Relaxed structures from a DFT study of an O dangling bond (backed by one Si) near the interface of SiO2 on Si(001)

They can include metastable forms and reference structures, such as a clean host or a free molecule. Learned potentials proposed many of the starting structures, and made any amorphous part.

A reaction's end (H6O86Si166), relaxed in r2SCAN:
258
Lattice="12.1738 0 0 0 12.1738 0 -0.3008 0.1299 29.8115" pbc="T T T"
O 0.962 8.323 -0.001
O 5.974 6.066 0.098
Si 9.361 11.241 0.109
O 3.819 1.391 0.2
Si 2.459 8.946 0.391
Si 2.27 0.92 0.53
O 10.424 10.085 0.477
Si 4.484 5.545 0.628
Si 11.725 7.668 0.628
Si 7.118 10.56 0.629
Si 5.299 1.928 0.679
Si 11.913 3.908 0.725
Si 7.462 6.612 0.667
Si 9.564 3.283 0.883
O 9.881 0.302 1.004
Si 2.331 10.979 1.673
Si 3.521 7.338 1.812
Si 6.121 0.085 1.913
Si 1.125 2.434 1.94
Si 7.209 8.584 1.931
Si 10.912 9.427 1.921
Si 8.42 4.964 2.031
Si 12.108 5.865 1.982
Si 4.829 3.735 2.064
Si 9.668 1.394 2.208
Si 4.182 11.563 3.139
Si 5.328 8.008 3.235
Si 0.522 10.417 3.158
Si 2.926 3.142 3.309
Si 1.772 6.642 3.255
Si 9.045 9.093 3.329
Si 7.811 0.692 3.427
Si 11.589 1.784 3.441
Si 6.649 4.285 3.407
Si 10.253 5.555 3.384
Si 1.134 8.552 4.54
Si 3.553 1.223 4.558
Si 5.999 6.181 4.639
Si 4.76 9.807 4.623
Si 10.885 3.68 4.69
Si 2.374 4.92 4.718
Si 8.448 10.965 4.665
Si -0.04 12.112 4.717
Si 7.212 2.484 4.785
Si 9.66 7.345 4.758
Si 1.788 0.614 6.014
Si 5.339 1.839 6.019
Si 0.53 4.31 6.043
Si 4.21 5.534 6.039
Si 11.53 7.975 6.018
Si 2.938 9.162 5.971
Si 6.601 10.374 6.009
Si 10.268 11.562 6.042
Si 9.072 3.077 6.076
Si 7.807 6.741 6.058
Si 9.677 1.234 7.395
Si 1.154 2.461 7.366
Si 4.787 3.682 7.382
Si 8.437 4.909 7.412
Si -0.063 6.14 7.39
Si 3.577 7.362 7.379
Si 7.213 8.567 7.409
Si 10.887 9.763 7.416
Si 2.367 10.973 7.38
Si 5.993 12.201 7.378
Si 7.83 0.648 8.734
Si 11.504 1.864 8.739
Si 2.967 3.085 8.741
Si 10.279 5.53 8.747
Si 1.763 6.734 8.749
Si 6.61 4.281 8.76
Si 5.397 7.95 8.772
Si 9.05 9.156 8.772
Si 0.538 10.403 8.756
Si 4.181 11.58 8.751
Si -0.067 0.063 10.116
Si 3.574 1.254 10.095
Si 7.243 2.469 10.118
Si 10.907 3.699 10.103
Si 2.384 4.907 10.115
Si 5.997 6.103 10.136
Si 9.648 7.315 10.134
Si 1.133 8.559 10.093
Si 4.797 9.777 10.127
Si 8.443 11.011 10.103
Si 2.956 9.147 11.449
Si 1.754 0.67 11.481
Si 5.403 1.854 11.454
Si 9.076 3.112 11.47
Si 0.575 4.286 11.471
Si 4.182 5.502 11.527
Si 7.827 6.693 11.51
Si 11.487 7.942 11.458
Si 6.624 10.414 11.475
Si 10.265 11.644 11.459
Si 6.013 0.069 12.849
Si 9.688 1.311 12.838
Si -0.022 6.116 12.806
Si 7.207 8.563 12.796
Si 10.837 9.785 12.768
Si 2.342 10.974 12.772
Si 1.194 2.492 12.891
Si 4.82 3.645 12.861
Si 8.464 4.878 12.917
Si 3.545 7.356 12.861
Si 9.005 9.224 14.136
Si 0.502 10.346 14.089
Si 4.147 11.568 14.138
Si 7.845 0.771 14.198
Si 11.51 1.917 14.224
Si 10.369 5.541 14.188
Si 5.39 7.993 14.168
Si 3.053 3.016 14.29
Si 6.607 4.229 14.281
Si 1.744 6.702 14.253
Si -0.091 12.166 15.436
Si 6.005 6.168 15.474
Si 9.743 7.43 15.453
Si 1.06 8.562 15.547
Si 8.374 11.079 15.473
Si 3.595 1.113 15.64
Si 10.943 3.746 15.636
Si 2.511 4.894 15.609
Si 4.787 9.798 15.553
Si 7.182 2.428 15.794
Si 7.953 6.632 16.652
Si 10.293 11.451 16.748
Si 1.785 0.104 16.829
Si 2.84 9.354 16.807
Si 6.43 10.953 16.805
Si 8.938 3.619 16.926
Si 11.284 8.484 16.91
Si 5.54 1.083 17.015
Si 0.695 4.32 16.951
Si 4.338 5.564 16.988
O 8.369 5.139 17.188
O 10.757 9.972 17.29
O 2.333 10.817 17.329
H 4.824 4.338 17.692
O 0.451 5.767 17.691
H 10.056 0.167 17.916
O 7.816 7.684 17.886
O 3.052 8.381 18.123
O 1.266 0.746 18.233
O 1.01 3.331 18.21
O 6.827 10.184 18.213
O 11.432 7.879 18.438
O 9.363 3.218 18.456
Si 4.14 7.273 18.623
Si 6.987 8.693 18.831
Si 11.803 6.402 18.909
O 5.508 8.06 18.99
Si 1.561 2.08 19.078
Si 4.584 1.371 19.209
O 3.17 2.215 19.261
O 10.517 5.561 19.307
Si 9.692 4.209 19.705
O 4.297 12.035 19.76
H 1.705 6.514 19.942
O 3.638 6.59 20.03
O 5.603 2.152 20.196
O 0.747 6.486 20.19
O 7.807 8.8 20.209
O 8.343 4.696 20.412
O 0.744 1.976 20.472
O 10.698 3.392 20.624
H 2.172 10.904 20.573
O 5.956 5.695 20.82
Si 3.482 11.363 21.025
O 7.981 1.475 21.073
O 8.642 11.136 21.12
O 10.561 0.827 21.15
Si 11.502 2.153 21.239
Si 4.561 6.353 21.385
Si 6.534 2.038 21.517
Si 7.199 4.953 21.521
Si 8.129 9.659 21.543
Si 9.066 0.419 21.648
O 4.354 10.164 21.645
Si 0.804 7.049 21.93
O 11.502 7.729 22.002
O 6.723 3.523 22.126
O 5.033 7.685 22.143
O 2.128 7.801 22.061
O 3.317 0.34 22.159
O 3.888 5.214 22.313
O 9.306 9.016 22.417
O 6.784 9.691 22.418
O 5.833 1.074 22.625
Si 5.241 9.219 22.585
O 0.642 5.598 22.672
O 7.754 5.861 22.746
O 11.749 2.573 22.782
O 3.846 2.661 23.144
Si 4.297 1.117 23.178
O 9.913 4.501 23.185
Si 10.486 8.227 23.154
O 8.976 0.498 23.263
Si 3.799 4.204 23.572
Si 8.954 5.646 23.814
Si 10.939 3.459 23.876
O 9.821 6.996 23.983
Si 0.999 5.237 24.204
O 11.309 9.133 24.222
O 4.947 9.396 24.179
O 2.382 4.432 24.306
O 11.245 0.206 24.47
O 4.203 0.423 24.647
Si 9.791 0.893 24.593
O 4.982 4.482 24.652
O 10.018 2.481 24.769
O -0.17 4.266 24.784
O 1.65 11.978 24.943
O 1.076 6.603 25.05
O 4.792 7.019 25.115
O 8.393 5.167 25.246
Si 5.406 8.477 25.434
O 7.033 8.465 25.599
Si 0.181 12.136 25.605
Si 3.048 12.25 25.728
Si 4.916 5.585 25.836
Si 11.157 9.355 25.828
O 9.004 0.394 25.885
O 9.557 9.404 26.059
O 11.899 10.729 26.308
Si 1.079 7.342 26.482
O 2.224 8.487 26.492
O 0.284 1.296 26.565
O 11.828 8.111 26.643
Si 8.048 9.238 26.605
O 2.884 1.369 26.705
Si 7.743 5.059 26.715
O 6.255 5.685 26.728
O 3.274 10.976 26.693
O 3.646 5.238 26.755
O 7.419 10.716 26.833
O 4.786 8.944 26.862
O 7.487 3.523 27.143
Si 3.291 9.453 27.228
Si 8.24 12.062 27.189
Si 1.539 1.906 27.442
O 1.736 3.527 27.611
O 1.358 6.187 27.608
O 7.249 1.015 27.77
Si 2.457 4.988 27.808
O 8.708 5.852 27.756
O 8.168 8.45 28.01
Si 7.286 2.511 28.382
O 9.307 11.708 28.353
Si 8.731 7.133 28.782
O 2.998 9.376 28.823
O 1.27 1.191 28.876
H -0.16 4.283 29.129
O 5.892 2.629 29.222
H 6.028 10.471 29.2
O 8.556 2.796 29.337
O 3.156 5.137 29.269
O 10.26 7.403 29.321

A reaction's end (H6O86Si166), relaxed in HSE06:
258
Lattice="12.1738 0 0 0 12.1738 0 -0.3008 0.1299 29.8115" pbc="T T T"
O 0.968 8.329 0.03
O 5.982 6.08 0.13
Si 9.37 11.261 0.132
O 3.822 1.377 0.249
Si 2.464 8.952 0.415
O 10.434 10.114 0.513
Si 2.271 0.923 0.566
Si 4.492 5.558 0.646
Si 5.301 1.915 0.719
Si 7.467 6.625 0.695
Si 11.727 7.684 0.652
Si 7.13 10.57 0.656
Si 11.911 3.912 0.765
Si 9.565 3.296 0.924
O 9.869 0.329 1.02
Si 2.331 10.981 1.701
Si 3.523 7.343 1.834
Si 6.122 0.078 1.949
Si 10.916 9.438 1.946
Si 1.122 2.436 1.971
Si 12.105 5.876 2.004
Si 7.211 8.594 1.955
Si 4.828 3.74 2.077
Si 8.419 4.976 2.061
Si 9.663 1.402 2.238
Si 0.526 10.417 3.183
Si 4.18 11.56 3.162
Si 2.927 3.146 3.327
Si 1.772 6.645 3.272
Si 5.328 8.013 3.253
Si 9.047 9.096 3.35
Si 6.645 4.288 3.424
Si 10.254 5.562 3.406
Si 7.81 0.691 3.454
Si 11.588 1.782 3.463
Si 3.551 1.224 4.57
Si 1.133 8.551 4.556
Si 4.756 9.806 4.642
Si 10.882 3.681 4.701
Si 2.371 4.922 4.732
Si 5.995 6.184 4.651
Si 8.447 10.964 4.684
Si -0.043 12.111 4.736
Si 7.208 2.487 4.8
Si 9.658 7.348 4.777
Si 1.786 0.614 6.024
Si 5.334 1.838 6.027
Si 4.206 5.534 6.047
Si 11.53 7.976 6.03
Si 2.935 9.159 5.984
Si 6.598 10.371 6.021
Si 9.069 3.078 6.084
Si 0.526 4.31 6.052
Si 7.803 6.74 6.067
Si 10.266 11.56 6.057
Si 9.672 1.234 7.401
Si 1.147 2.459 7.37
Si 4.779 3.68 7.385
Si 8.432 4.908 7.417
Si -0.069 6.139 7.395
Si 3.571 7.358 7.385
Si 7.207 8.564 7.416
Si 10.883 9.76 7.425
Si 2.361 10.971 7.385
Si 5.988 12.199 7.383
Si 7.825 0.644 8.733
Si 11.497 1.863 8.741
Si 2.959 3.083 8.739
Si 10.273 5.527 8.748
Si 1.756 6.73 8.749
Si 4.174 11.578 8.749
Si 6.603 4.276 8.758
Si 5.391 7.943 8.771
Si 9.045 9.149 8.774
Si 0.533 10.401 8.759
Si -0.074 0.061 10.114
Si 3.563 1.251 10.089
Si 7.234 2.463 10.112
Si 10.9 3.697 10.102
Si 2.375 4.903 10.109
Si 5.989 6.096 10.13
Si 9.638 7.309 10.132
Si 1.125 8.554 10.089
Si 4.787 9.772 10.115
Si 8.437 11.005 10.098
Si 5.392 1.851 11.441
Si 11.48 7.932 11.45
Si 2.949 9.142 11.437
Si 1.746 0.668 11.476
Si 9.065 3.107 11.459
Si 0.569 4.281 11.465
Si 4.172 5.498 11.515
Si 7.817 6.681 11.502
Si 6.612 10.405 11.456
Si 10.26 11.636 11.451
Si 5.999 0.058 12.823
Si 9.681 1.306 12.818
Si 4.806 3.641 12.845
Si -0.033 6.107 12.797
Si 3.533 7.351 12.843
Si 7.189 8.555 12.773
Si 10.833 9.775 12.755
Si 2.333 10.967 12.757
Si 1.187 2.489 12.884
Si 8.448 4.866 12.91
Si 5.377 7.984 14.148
Si 8.989 9.208 14.101
Si 0.501 10.33 14.076
Si 4.141 11.559 14.117
Si 7.829 0.76 14.157
Si 11.498 1.912 14.205
Si 10.358 5.516 14.172
Si 1.736 6.699 14.234
Si 3.047 3.017 14.28
Si 6.582 4.225 14.269
Si 9.719 7.411 15.41
Si 8.37 11.072 15.422
Si -0.098 12.158 15.405
Si 5.981 6.166 15.466
Si 1.055 8.549 15.539
Si 4.774 9.788 15.529
Si 3.59 1.103 15.615
Si 10.93 3.725 15.629
Si 2.501 4.899 15.591
Si 7.153 2.401 15.75
Si 7.943 6.605 16.627
Si 10.283 11.437 16.704
Si 1.777 0.099 16.794
Si 2.836 9.351 16.802
Si 6.438 10.933 16.756
Si 8.898 3.576 16.883
Si 0.689 4.328 16.931
Si 11.253 8.462 16.859
Si 5.534 1.046 16.988
Si 4.309 5.58 16.986
O 8.31 5.088 17.116
O 10.742 9.957 17.227
O 2.327 10.818 17.302
O 0.417 5.768 17.634
H 4.794 4.351 17.681
H 10.041 0.142 17.879
O 7.839 7.646 17.876
O 3.074 8.42 18.139
O 1.268 0.752 18.195
O 1.054 3.33 18.171
O 6.871 10.167 18.154
O 9.246 3.138 18.421
O 11.348 7.847 18.367
Si 4.144 7.292 18.633
Si 7.019 8.684 18.791
Si 11.731 6.369 18.858
O 5.534 8.076 18.942
Si 1.584 2.08 19.038
O 10.402 5.488 19.044
Si 4.605 1.329 19.2
O 3.195 2.171 19.238
Si 9.678 4.164 19.608
O 4.316 12.008 19.811
O 3.736 6.652 20.076
O 5.628 2.102 20.188
O 0.456 6.43 20.179
O 7.831 8.823 20.176
O 0.778 1.968 20.438
O 8.405 4.644 20.447
O 10.754 3.399 20.499
H 2.125 11.01 20.613
O 6.071 5.718 20.811
O 10.588 0.858 21.14
O 7.995 1.444 21.09
O 8.724 11.129 21.134
Si 3.465 11.396 21.067
Si 11.532 2.183 21.181
Si 4.681 6.345 21.363
H 1.986 8.657 21.357
Si 6.549 2.013 21.513
Si 7.265 4.917 21.532
Si 8.106 9.686 21.514
Si 9.112 0.423 21.658
Si 0.547 6.958 21.696
O 4.168 10.088 21.701
O 11.32 7.684 22.035
O 1.803 7.935 21.956
O 6.728 3.502 22.107
O 3.347 0.353 22.215
O 5.04 7.689 22.175
O 3.99 5.226 22.299
O 6.694 9.813 22.276
O 9.161 9.003 22.507
O 5.854 1.073 22.645
O 0.742 5.672 22.646
Si 5.22 9.236 22.578
O 11.773 2.633 22.715
O 7.771 5.808 22.786
Si 4.333 1.139 23.22
O 3.893 2.682 23.175
O 9.968 4.553 23.208
Si 10.374 8.232 23.21
O 9.036 0.512 23.273
Si 3.868 4.234 23.565
Si 11 3.491 23.849
Si 8.958 5.63 23.867
O 9.746 7.018 24.083
Si 1.066 5.294 24.174
O 11.252 9.15 24.22
O 4.994 9.406 24.18
O 2.449 4.501 24.271
O 11.299 0.233 24.481
Si 9.846 0.921 24.599
O 4.236 0.455 24.691
O 10.095 2.507 24.748
O -0.089 4.3 24.732
O 5.034 4.519 24.657
O 1.135 6.649 25.031
O 1.692 11.994 24.974
O 4.802 7.048 25.152
O 8.411 5.107 25.285
Si 5.43 8.503 25.456
O 7.052 8.501 25.625
Si 0.219 12.148 25.625
Si 11.169 9.365 25.832
Si 3.08 12.276 25.77
O 9.062 0.436 25.901
Si 4.943 5.606 25.853
O 9.582 9.41 26.115
O -0.248 10.733 26.297
Si 1.118 7.363 26.474
O 2.254 8.514 26.507
O 0.318 1.296 26.596
O 11.864 8.122 26.621
Si 8.068 9.263 26.638
O 2.908 1.389 26.744
O 6.281 5.72 26.735
O 3.294 11.002 26.733
Si 7.755 5.068 26.752
O 3.681 5.22 26.763
O 7.463 10.752 26.837
O 4.804 8.984 26.873
O 7.468 3.551 27.206
Si 8.287 12.094 27.199
Si 3.31 9.477 27.258
Si 1.56 1.92 27.477
O 1.753 3.54 27.634
O 1.394 6.197 27.583
O 7.29 1.04 27.775
Si 2.485 4.997 27.814
O 8.72 5.879 27.774
O 8.163 8.469 28.039
Si 7.294 2.517 28.425
O 9.329 11.726 28.377
Si 8.735 7.153 28.806
O 3.006 9.383 28.846
O 1.284 1.212 28.908
H -0.167 4.276 29.166
H 6.039 10.484 29.227
O 5.901 2.593 29.261
O 3.173 5.168 29.273
O 10.261 7.426 29.345
O 8.559 2.817 29.376

A reaction's end (H6O86Si166), relaxed in HSE06:
258
Lattice="12.1738 0 0 0 12.1738 0 -0.3008 0.1299 29.8115" pbc="T T T"
O 0.96 8.325 0.031
O 5.978 6.076 0.126
Si 9.367 11.254 0.132
O 3.825 1.378 0.241
Si 2.456 8.949 0.406
O 10.433 10.109 0.512
Si 2.274 0.919 0.559
Si 4.487 5.552 0.638
Si 5.305 1.921 0.703
Si 7.464 6.619 0.69
Si 11.72 7.676 0.65
Si 7.128 10.565 0.656
Si 11.911 3.91 0.762
Si 9.564 3.293 0.918
O 9.868 0.324 1.017
Si 2.333 10.978 1.696
Si 3.521 7.341 1.824
Si 6.123 0.082 1.94
Si 10.915 9.432 1.944
Si 1.125 2.434 1.965
Si 12.105 5.872 2.005
Si 7.211 8.589 1.953
Si 4.829 3.738 2.072
Si 8.42 4.974 2.058
Si 9.665 1.4 2.232
Si 5.326 8.01 3.248
Si 0.527 10.415 3.179
Si 4.183 11.561 3.156
Si 2.93 3.145 3.322
Si 1.774 6.645 3.268
Si 9.046 9.094 3.348
Si 7.811 0.692 3.449
Si 6.646 4.287 3.42
Si 10.254 5.561 3.405
Si 11.59 1.782 3.457
Si 3.554 1.224 4.566
Si 5.997 6.184 4.648
Si 1.137 8.551 4.554
Si 4.76 9.807 4.637
Si 10.885 3.681 4.699
Si 2.376 4.922 4.728
Si 8.448 10.965 4.681
Si -0.041 12.111 4.732
Si 7.21 2.487 4.797
Si 9.661 7.348 4.776
Si 1.789 0.615 6.021
Si 5.337 1.84 6.026
Si 0.53 4.311 6.048
Si 4.21 5.536 6.046
Si 11.533 7.977 6.028
Si 2.939 9.162 5.981
Si 6.601 10.373 6.018
Si 9.072 3.079 6.082
Si 7.805 6.742 6.066
Si 10.268 11.562 6.053
Si 9.676 1.236 7.398
Si 1.153 2.462 7.367
Si 4.785 3.683 7.384
Si 8.437 4.91 7.414
Si -0.062 6.14 7.393
Si 3.577 7.362 7.385
Si 7.212 8.567 7.415
Si 10.887 9.763 7.422
Si 2.367 10.974 7.384
Si 5.992 12.202 7.381
Si 7.829 0.649 8.732
Si 11.503 1.867 8.737
Si 2.966 3.086 8.739
Si 10.279 5.53 8.746
Si 1.762 6.733 8.749
Si 4.18 11.581 8.75
Si 6.609 4.28 8.758
Si 5.397 7.949 8.773
Si 9.05 9.155 8.773
Si 0.538 10.405 8.757
Si -0.069 0.066 10.111
Si 3.572 1.255 10.091
Si 7.242 2.469 10.113
Si 10.906 3.7 10.098
Si 2.384 4.906 10.11
Si 5.997 6.102 10.131
Si 9.646 7.314 10.129
Si 1.132 8.56 10.087
Si 4.796 9.778 10.121
Si 8.442 11.011 10.097
Si 5.402 1.856 11.445
Si 11.486 7.942 11.447
Si 2.955 9.147 11.438
Si 10.264 11.646 11.45
Si 1.752 0.672 11.472
Si 9.075 3.112 11.46
Si 0.574 4.284 11.463
Si 4.181 5.5 11.518
Si 7.826 6.689 11.502
Si 6.623 10.416 11.464
Si 6.013 0.071 12.836
Si 9.686 1.312 12.826
Si -0.024 6.116 12.79
Si 3.543 7.355 12.844
Si 7.206 8.564 12.777
Si 10.837 9.786 12.752
Si 2.339 10.974 12.755
Si 1.193 2.493 12.882
Si 4.817 3.644 12.85
Si 8.461 4.875 12.907
Si 5.389 7.993 14.144
Si 9.002 9.226 14.111
Si 0.502 10.344 14.071
Si 4.146 11.57 14.115
Si 7.843 0.774 14.183
Si 11.508 1.916 14.209
Si 10.369 5.537 14.17
Si 1.743 6.701 14.232
Si 3.051 3.018 14.279
Si 6.603 4.225 14.268
Si 9.739 7.431 15.421
Si 8.376 11.08 15.447
Si -0.092 12.162 15.415
Si 6.001 6.169 15.45
Si 1.063 8.56 15.524
Si 4.785 9.8 15.52
Si 3.594 1.109 15.619
Si 10.941 3.744 15.618
Si 2.508 4.899 15.591
Si 7.173 2.425 15.781
Si 7.951 6.634 16.622
Si 10.295 11.441 16.725
Si 1.786 0.096 16.803
Si 2.846 9.351 16.78
Si 6.429 10.951 16.769
Si 8.932 3.622 16.903
Si 0.696 4.313 16.933
Si 11.283 8.476 16.875
Si 5.533 1.07 16.997
Si 4.337 5.565 16.964
O 8.366 5.141 17.147
O 10.759 9.961 17.253
O 2.338 10.812 17.296
H 4.821 4.334 17.657
O 0.446 5.744 17.693
H 10.059 0.148 17.898
O 7.82 7.687 17.855
O 3.071 8.378 18.09
O 1.269 0.733 18.208
O 1.028 3.308 18.171
O 6.821 10.177 18.172
O 9.346 3.23 18.435
O 11.421 7.865 18.398
Si 4.152 7.271 18.602
Si 6.993 8.694 18.799
Si 11.79 6.398 18.892
O 5.521 8.052 18.963
Si 1.563 2.065 19.053
Si 4.579 1.341 19.203
O 3.17 2.192 19.247
O 10.508 5.559 19.298
Si 9.686 4.207 19.689
O 4.281 12.018 19.773
H 1.675 6.541 19.932
O 3.655 6.593 20.011
O 5.611 2.113 20.181
O 0.723 6.503 20.177
O 7.814 8.817 20.173
O 0.734 1.969 20.439
O 8.347 4.692 20.412
O 10.692 3.378 20.592
H 2.151 10.91 20.6
O 5.972 5.704 20.818
Si 3.467 11.36 21.044
O 10.558 0.824 21.146
O 7.976 1.454 21.092
O 8.653 11.128 21.129
Si 11.499 2.148 21.216
Si 4.571 6.351 21.366
Si 6.527 2.02 21.511
Si 7.202 4.941 21.517
Si 8.121 9.654 21.523
Si 9.072 0.409 21.66
O 4.327 10.16 21.672
Si 0.783 7.072 21.916
O 11.478 7.735 22.001
O 2.093 7.838 22.026
O 6.711 3.511 22.097
O 5.015 7.68 22.141
O 3.314 0.342 22.174
O 3.895 5.208 22.283
O 9.277 8.996 22.41
O 6.767 9.683 22.378
O 5.823 1.078 22.632
Si 5.232 9.21 22.584
O 0.644 5.624 22.661
O 11.749 2.578 22.754
O 7.75 5.825 22.759
O 3.845 2.666 23.148
Si 4.291 1.123 23.189
O 9.919 4.498 23.19
Si 10.46 8.223 23.152
O 8.998 0.488 23.274
Si 3.804 4.214 23.552
Si 8.953 5.631 23.822
Si 10.952 3.456 23.861
O 9.802 6.99 23.977
Si 1.006 5.25 24.185
O 11.275 9.129 24.222
O 4.969 9.382 24.182
O 2.39 4.453 24.279
O 11.259 0.212 24.49
Si 9.806 0.894 24.602
O 4.984 4.503 24.628
O 4.197 0.438 24.66
O 10.039 2.48 24.76
O -0.151 4.264 24.757
O 1.085 6.605 25.044
O 1.654 11.982 24.962
O 4.791 7.025 25.149
O 8.411 5.155 25.262
Si 5.409 8.482 25.453
O 7.033 8.477 25.632
Si 0.188 12.129 25.626
Si 3.05 12.256 25.745
Si 4.92 5.578 25.835
Si 11.155 9.345 25.829
O 9.02 0.405 25.899
O 9.562 9.39 26.089
O 11.901 10.716 26.305
Si 1.091 7.337 26.477
O 2.229 8.485 26.504
O 0.294 1.277 26.6
O 11.839 8.103 26.632
Si 8.053 9.245 26.632
O 2.887 1.366 26.728
Si 7.752 5.059 26.726
O 6.261 5.668 26.717
O 3.269 10.979 26.704
O 3.66 5.199 26.754
O 4.78 8.961 26.871
O 7.441 10.729 26.851
O 7.499 3.53 27.175
Si 3.285 9.458 27.241
Si 8.262 12.073 27.206
Si 1.546 1.9 27.469
O 1.741 3.52 27.636
O 1.377 6.177 27.593
O 7.277 1.027 27.788
Si 2.471 4.979 27.811
O 8.701 5.869 27.766
O 8.166 8.459 28.037
Si 7.297 2.517 28.41
O 9.317 11.714 28.376
Si 8.73 7.14 28.8
O 2.986 9.382 28.834
O 1.282 1.194 28.905
O 5.901 2.609 29.247
H -0.167 4.279 29.164
H 6.035 10.478 29.23
O 3.17 5.154 29.267
O 10.254 7.409 29.347
O 8.555 2.819 29.371
